Relaxed crystal structures

RaSrNb4N8 (P-31m), relaxed in r2SCAN:
{"group": "P-31m", "cell": {"a": 5.805, "c": 8.241}, "sites": [["Ra", "1a", 0, 0, 0], ["Sr", "1b", 0, 0, 0.5], ["Nb", "4h", "1/3", "2/3", 0.2326], ["N", "2c", "1/3", "2/3", 0], ["N", "6k", 0.3538, 0, 0.2942]]}

RaSrTa4N8 (P-31m), relaxed in r2SCAN:
{"group": "P-31m", "cell": {"a": 5.805, "c": 8.244}, "sites": [["Ra", "1a", 0, 0, 0], ["Sr", "1b", 0, 0, 0.5], ["Ta", "4h", "1/3", "2/3", 0.232], ["N", "2c", "1/3", "2/3", 0], ["N", "6k", 0.3556, 0, 0.2945]]}

RaSrV4N8 (P-31m), relaxed in r2SCAN:
{"group": "P-31m", "cell": {"a": 5.484, "c": 8.037}, "sites": [["Ra", "1a", 0, 0, 0], ["Sr", "1b", 0, 0, 0.5], ["V", "4h", "1/3", "2/3", 0.2224], ["N", "2c", "1/3", "2/3", 0], ["N", "6k", 0.3721, 0, 0.2851]]}

BaCaV4N8 (P-31m), relaxed in r2SCAN:
{"group": "P-31m", "cell": {"a": 5.396, "c": 7.736}, "sites": [["Ba", "1a", 0, 0, 0], ["Ca", "1b", 0, 0, 0.5], ["V", "4h", "1/3", "2/3", 0.2306], ["N", "2c", "1/3", "2/3", 0], ["N", "6k", 0.3584, 0, 0.2943]]}

BaSrNb4N8 (P-31m), relaxed in r2SCAN:
{"group": "P-31m", "cell": {"a": 5.775, "c": 8.247}, "sites": [["Ba", "1a", 0, 0, 0], ["Sr", "1b", 0, 0, 0.5], ["Nb", "4h", "1/3", "2/3", 0.2318], ["N", "2c", "1/3", "2/3", 0], ["N", "6k", 0.3503, 0, 0.293]]}

BaCaNb4N8 (P-31m), relaxed in r2SCAN:
{"group": "P-31m", "cell": {"a": 5.726, "c": 7.927}, "sites": [["Ba", "1a", 0, 0, 0], ["Ca", "1b", 0, 0, 0.5], ["Nb", "4h", "1/3", "2/3", 0.2412], ["N", "2c", "1/3", "2/3", 0], ["N", "6k", 0.3422, 0, 0.3033]]}

BaV2N4 (P-31m), relaxed in r2SCAN:
{"group": "P-31m", "cell": {"a": 5.48, "c": 8.434}, "sites": [["Ba", "1a", 0, 0, 0], ["Ba", "1b", 0, 0, 0.5], ["V", "4h", "1/3", "2/3", 0.2111], ["N", "2c", "1/3", "2/3", 0], ["N", "6k", 0.3744, 0, 0.2715]]}
